Relaxed crystal structures

Na2OsF7 (C2/m), relaxed in r2SCAN:
{"group": "C2/m", "cell": {"a": 9.517, "b": 7.111, "c": 5.076, "beta": 111.28}, "sites": [["Na", "4i", 0.3172, 0, 0.6233], ["Os", "2a", 0, 0, 0], ["F", "2d", 0, 0.5, 0.5], ["F", "4i", 0.1179, 0, 0.772], ["F", "8j", 0.1309, 0.1834, 0.2323]]}

Na2OsF7 (P-1), relaxed in r2SCAN:
{"group": "P-1", "cell": {"a": 5.772, "b": 5.61, "c": 16.634, "alpha": 92.97, "beta": 94.44, "gamma": 119.72}, "sites": [["Os", "1a", 0, 0, 0], ["Os", "2i", 0.427, 0.7475, 0.2805], ["Na", "2i", 0.7151, 0.3751, 0.1422], ["Na", "2i", 0.1623, 0.1361, 0.4315], ["Na", "2i", 0.7749, 0.439, 0.4332], ["F", "2i", 0.3158, 0.0762, 0.0655], ["F", "2i", 0.9673, 0.2616, 0.0669], ["F", "2i", 0.7888, 0.7213, 0.0644], ["F", "2i", 0.1226, 0.702, 0.2149], ["F", "2i", 0.4341, 0.4707, 0.213], ["F", "2i", 0.6571, 0.0196, 0.2171], ["F", "2i", 0.7306, 0.7854, 0.3447], ["F", "2i", 0.4294, 0.0349, 0.3467], ["F", "2i", 0.1893, 0.4758, 0.342], ["F", "1h", 0.5, 0.5, 0.5], ["F", "2i", 0.8898, 0.1958, 0.5011]]}

Na2OsF7 (P-1), relaxed in r2SCAN:
{"group": "P-1", "cell": {"a": 5.592, "b": 5.581, "c": 33.694, "alpha": 88.52, "beta": 88.34, "gamma": 120.06}, "sites": [["Na", "1a", 0, 0, 0], ["Na", "2i", 0.2855, 0.6195, 0.1414], ["Na", "2i", 0.5709, 0.2388, 0.2829], ["Na", "2i", 0.8566, 0.8604, 0.4262], ["Na", "2i", 0.5202, 0.1878, 0.426], ["Na", "1h", 0.5, 0.5, 0.5], ["Na", "2i", 0.1569, 0.8137, 0.5], ["Os", "2i", 0.6427, 0.3097, 0.0707], ["Os", "2i", 0.9282, 0.9291, 0.2121], ["Os", "2i", 0.2143, 0.5493, 0.3518], ["F", "2i", 0.9283, 0.3458, 0.103], ["F", "2i", 0.5854, 0.5494, 0.103], ["F", "2i", 0.3818, 0.0021, 0.103], ["F", "2i", 0.3572, 0.2736, 0.0384], ["F", "2i", 0.7001, 0.0701, 0.0384], ["F", "2i", 0.9037, 0.6174, 0.0384], ["F", "2i", 0.2144, 0.9661, 0.2443], ["F", "2i", 0.87, 0.1685, 0.2444], ["F", "2i", 0.6675, 0.6209, 0.2443], ["F", "2i", 0.6425, 0.8924, 0.1798], ["F", "2i", 0.9862, 0.69, 0.1798], ["F", "2i", 0.1887, 0.237, 0.1798], ["F", "2i", 0.4915, 0.5536, 0.3831], ["F", "2i", 0.1897, 0.8135, 0.3831], ["F", "2i", 0.9298, 0.2502, 0.383], ["F", "2i", 0.9378, 0.5372, 0.3195], ["F", "2i", 0.2477, 0.2945, 0.3195], ["F", "2i", 0.4904, 0.8479, 0.3195], ["F", "2i", 0.5278, 0.8624, 0.461], ["F", "2i", 0.8304, 0.5125, 0.4598], ["F", "2i", 0.1794, 0.1637, 0.461]]}

Na2OsF7 (P21/c), relaxed in r2SCAN:
{"group": "P2_1/n", "cell": {"a": 5.81, "b": 13.897, "c": 7.561, "beta": 86.4}, "sites": [["Na", "4e", 0.0243, 0.1123, 0.0252], ["Na", "4e", 0.4631, -0.0224, 0.2168], ["Os", "4e", 0.0941, 0.1679, 0.5481], ["F", "4e", 0.2581, 0.9923, -0.0187], ["F", "4e", 0.3375, 0.077, 0.5043], ["F", "4e", 0.8974, 0.0721, 0.651], ["F", "4e", 0.8612, 0.2598, 0.5932], ["F", "4e", 0.2882, 0.2661, 0.4539], ["F", "4e", -0.0134, 0.1422, 0.3226], ["F", "4e", 0.213, 0.1858, 0.7724]]}

Na2OsF7 (P-3), relaxed in r2SCAN:
{"group": "P-3", "cell": {"a": 5.794, "c": 44.214}, "sites": [["Na", "1a", 0, 0, 0], ["Na", "2d", "1/3", "2/3", 0.1051], ["Na", "2d", "2/3", "1/3", 0.2105], ["Na", "2c", 0, 0, 0.3183], ["Na", "6g", 0.3144, -0.0041, 0.4412], ["Na", "1b", 0, 0, 0.5], ["Na", "2d", "1/3", "2/3", 0.5002], ["Os", "2d", "2/3", "1/3", 0.0526], ["Os", "2c", 0, 0, 0.1578], ["Os", "2d", "1/3", "2/3", 0.264], ["Os", "2d", "2/3", "1/3", 0.3732], ["F", "6g", 0.9618, 0.4045, 0.077], ["F", "6g", 0.3716, 0.2622, 0.0281], ["F", "6g", 0.2955, 0.0731, 0.1823], ["F", "6g", 0.7044, 0.9271, 0.1333], ["F", "6g", 0.633, 0.7575, 0.2886], ["F", "6g", 0.0339, 0.5778, 0.2395], ["F", "6g", 0.9666, 0.5103, 0.399], ["F", "6g", 0.3631, 0.1554, 0.3485], ["F", "2c", 0, 0, 0.419], ["F", "6g", 0.6534, -0.0003, 0.4706]]}

Na2OsF7 (P21/c), relaxed in r2SCAN:
{"group": "P2_1/c", "cell": {"a": 5.213, "b": 11.444, "c": 8.11, "beta": 89.92}, "sites": [["Na", "4e", 0.2732, 0.4384, 0.1626], ["Na", "4e", 0.2721, 0.7839, 1.0582], ["Os", "4e", 0.2203, 0.1293, 0.2202], ["F", "4e", 0.3288, 0.9677, 0.2083], ["F", "4e", 0.0242, 0.2758, 0.2172], ["F", "4e", 0.4881, 0.2473, 0.197], ["F", "4e", 0.0108, 0.1035, 0.4162], ["F", "4e", 0.4652, 0.1095, 0.4039], ["F", "4e", -0.0973, 0.0731, 0.1328], ["F", "4e", 0.2943, 0.1418, -0.011]]}

Na2OsF7 (Pnma), relaxed in r2SCAN:
{"group": "Pnma", "cell": {"a": 6.802, "b": 8.768, "c": 11.144}, "sites": [["Na", "4c", 0.6553, 0.25, 0.2514], ["Na", "4c", 0.8914, 0.25, 0.5498], ["Os", "4c", 0.3912, 0.25, 0.5775], ["F", "4c", 0.9069, 0.25, 0.3613], ["F", "4c", 0.402, 0.25, 0.4068], ["F", "4c", 0.3823, 0.25, 0.7467], ["F", "8d", 0.5934, 0.1026, 0.5823], ["F", "8d", 0.1896, 0.1023, 0.5735]]}

Na2OsF7 (Fd-3m), relaxed in r2SCAN:
{"group": "Fd-3m", "origin": 2, "cell": {"a": 10.165}, "sites": [["Na", "16c", 0, 0, 0], ["Os", "8b", 0.375, 0.375, 0.375], ["F", "8a", 0.125, 0.125, 0.125], ["F", "48f", 0.4391, 0.125, 0.125]]}

Na2OsF7 (Fd-3m), relaxed in r2SCAN+rVV10:
{"group": "Fd-3m", "origin": 2, "cell": {"a": 10.064}, "sites": [["Na", "16c", 0, 0, 0], ["Os", "8b", 0.375, 0.375, 0.375], ["F", "8a", 0.125, 0.125, 0.125], ["F", "48f", 0.4373, 0.125, 0.125]]}

Na2OsF7 (P-1), relaxed in r2SCAN+rVV10:
{"group": "P-1", "cell": {"a": 5.47, "b": 5.46, "c": 33.278, "alpha": 88.54, "beta": 88.33, "gamma": 120.06}, "sites": [["Na", "1a", 0, 0, 0], ["Na", "2i", 0.2856, 0.6194, 0.14], ["Na", "2i", 0.5711, 0.2386, 0.2804], ["Na", "2i", 0.8568, 0.861, 0.4245], ["Na", "2i", 0.5203, 0.1881, 0.4243], ["Na", "1h", 0.5, 0.5, 0.5], ["Na", "2i", 0.1576, 0.8152, 0.5], ["Os", "2i", 0.6428, 0.3097, 0.07], ["Os", "2i", 0.9284, 0.929, 0.2102], ["Os", "2i", 0.2142, 0.5492, 0.3496], ["F", "2i", 0.9254, 0.3218, 0.1025], ["F", "2i", 0.6092, 0.5702, 0.1026], ["F", "2i", 0.3609, 0.0048, 0.1026], ["F", "2i", 0.3602, 0.2976, 0.0375], ["F", "2i", 0.6764, 0.0493, 0.0374], ["F", "2i", 0.9247, 0.6147, 0.0375], ["F", "2i", 0.2118, 0.9425, 0.2426], ["F", "2i", 0.8934, 0.1889, 0.2427], ["F", "2i", 0.6471, 0.6232, 0.2427], ["F", "2i", 0.6453, 0.9159, 0.1777], ["F", "2i", 0.9629, 0.6691, 0.1776], ["F", "2i", 0.2096, 0.2344, 0.1776], ["F", "2i", 0.4938, 0.5457, 0.3813], ["F", "2i", 0.197, 0.8241, 0.3811], ["F", "2i", 0.9186, 0.2471, 0.3811], ["F", "2i", 0.9367, 0.5478, 0.317], ["F", "2i", 0.2374, 0.2822, 0.3171], ["F", "2i", 0.5029, 0.8493, 0.3171], ["F", "2i", 0.5234, 0.858, 0.4602], ["F", "2i", 0.8353, 0.513, 0.4587], ["F", "2i", 0.1792, 0.1683, 0.4602]]}

Na2OsF7 (P1), relaxed in r2SCAN:
{"group": "P1", "cell": {"a": 5.589, "b": 5.585, "c": 46.094, "alpha": 89.32, "beta": 89.59, "gamma": 119.76}, "sites": [["Os", "1a", 0, 0, 0], ["Os", "1a", 0.3166, 0.6495, 0.1019], ["Os", "1a", 0.6329, 0.2988, 0.2049], ["Os", "1a", -0.0508, -0.0518, 0.308], ["Os", "1a", 0.2655, 0.5976, 0.411], ["Os", "1a", 0.5818, 0.247, 0.5141], ["Os", "1a", -0.1016, -0.103, 0.6172], ["Os", "1a", 0.2175, 0.5538, 0.7203], ["Na", "1a", 0.6585, 0.3247, 0.0508], ["Na", "1a", -0.0253, -0.0259, 0.1539], ["Na", "1a", 0.291, 0.6234, 0.257], ["Na", "1a", 0.6073, 0.2728, 0.36], ["Na", "1a", -0.0764, -0.0777, 0.4631], ["Na", "1a", 0.24, 0.5717, 0.5661], ["Na", "1a", 0.5568, 0.2225, 0.6692], ["Na", "1a", 0.8727, 0.879, 0.7729], ["Na", "1a", 0.3597, 0.0029, 0.8328], ["Na", "1a", -0.0019, 0.3642, 0.8327], ["Na", "1a", 0.7026, 0.7074, 0.8371], ["Na", "1a", 0.6925, 0.0207, 0.8921], ["Na", "1a", 0.0175, 0.6956, 0.8921], ["Na", "1a", 0.3369, 0.3399, 0.8925], ["Na", "1a", 0.3413, 0.6753, 0.9461], ["Na", "1a", 0.6739, 0.3429, 0.9463], ["F", "1a", 0.2847, 0.0197, 0.0234], ["F", "1a", 0.972, 0.2605, 0.0234], ["F", "1a", 0.7331, 0.7086, 0.0234], ["F", "1a", 0.715, 0.9887, 0.977], ["F", "1a", 0.019, 0.7306, 0.9771], ["F", "1a", 0.2756, 0.2916, 0.977], ["F", "1a", 0.6099, 0.6932, 0.1254], ["F", "1a", 0.2641, 0.8944, 0.1253], ["F", "1a", 0.0648, 0.3488, 0.1253], ["F", "1a", 0.0239, 0.6065, 0.0781], ["F", "1a", 0.3685, 0.4043, 0.0782], ["F", "1a", 0.5688, 0.9497, 0.0782], ["F", "1a", 0.926, 0.3421, 0.2284], ["F", "1a", 0.5809, 0.5442, 0.2283], ["F", "1a", 0.3807, -0.0016, 0.2283], ["F", "1a", 0.3407, 0.2566, 0.1812], ["F", "1a", 0.684, 0.0534, 0.1812], ["F", "1a", 0.8852, 0.5984, 0.1812], ["F", "1a", 0.2423, -0.0085, 0.3315], ["F", "1a", 0.8972, 0.1936, 0.3314], ["F", "1a", 0.697, 0.6478, 0.3314], ["F", "1a", 0.657, 0.9059, 0.2842], ["F", "1a", 0.0003, 0.7029, 0.2843], ["F", "1a", 0.2015, 0.2478, 0.2843], ["F", "1a", 0.5587, 0.6409, 0.4345], ["F", "1a", 0.2135, 0.843, 0.4344], ["F", "1a", 0.0133, 0.2972, 0.4344], ["F", "1a", -0.0267, 0.5553, 0.3872], ["F", "1a", 0.3167, 0.3523, 0.3873], ["F", "1a", 0.5178, 0.8972, 0.3873], ["F", "1a", 0.875, 0.2905, 0.5376], ["F", "1a", 0.5297, 0.4924, 0.5375], ["F", "1a", 0.3297, -0.0534, 0.5375], ["F", "1a", 0.2896, 0.2046, 0.4903], ["F", "1a", 0.6331, 0.0017, 0.4904], ["F", "1a", 0.8341, 0.5466, 0.4904], ["F", "1a", 0.1911, -0.0587, 0.6408], ["F", "1a", 0.8457, 0.1427, 0.6405], ["F", "1a", 0.6456, 0.5969, 0.6406], ["F", "1a", 0.6067, 0.8541, 0.5933], ["F", "1a", -0.0496, 0.6515, 0.5936], ["F", "1a", 0.151, 0.1963, 0.5935], ["F", "1a", 0.5014, 0.5986, 0.7455], ["F", "1a", 0.1581, 0.8038, 0.7419], ["F", "1a", -0.0378, 0.2571, 0.7439], ["F", "1a", -0.0679, 0.5061, 0.6952], ["F", "1a", 0.2768, 0.3054, 0.698], ["F", "1a", 0.4764, 0.8494, 0.6966], ["F", "1a", 0.7009, 0.0137, 0.8081], ["F", "1a", 0.0084, 0.7069, 0.8082], ["F", "1a", 0.0311, 0.0351, 0.8628], ["F", "1a", 0.3457, 0.6766, 0.863], ["F", "1a", 0.6727, 0.3497, 0.8629], ["F", "1a", 0.3623, 0.0136, 0.9208], ["F", "1a", 0.0098, 0.3638, 0.9208], ["F", "1a", 0.6623, 0.6639, 0.9204]]}

Na2OsF7 (P63mc), relaxed in r2SCAN:
{"group": "P6_3mc", "cell": {"a": 7.193, "c": 12.367}, "sites": [["Na", "6c", 0.5027, 0.4973, 0], ["Na", "2b", "1/3", "2/3", 0.2399], ["Os", "2a", 0, 0, 0.1335], ["Os", "2b", "2/3", "1/3", 0.2762], ["F", "2b", "1/3", "2/3", 0.0632], ["F", "2b", "1/3", "2/3", 0.4217], ["F", "6c", 0.876, 0.124, 0.043], ["F", "6c", 0.1232, 0.8768, 0.2202], ["F", "6c", 0.7886, 0.2114, 0.3671], ["F", "6c", 0.5438, 0.4562, 0.1873]]}

Na2OsF7 (Pnna), relaxed in r2SCAN:
{"group": "Pnna", "cell": {"a": 12.022, "b": 7.715, "c": 5.307}, "sites": [["Na", "4c", 0.25, 0, 0.2375], ["Na", "4d", 0.567, 0.25, 0.25], ["Os", "4d", 0.8709, 0.25, 0.25], ["F", "4d", 0.0277, 0.25, 0.25], ["F", "8e", 0.0844, 0.6232, 0.0537], ["F", "8e", 0.1255, 0.5222, 0.59], ["F", "8e", 0.239, 0.2148, 0.5417]]}
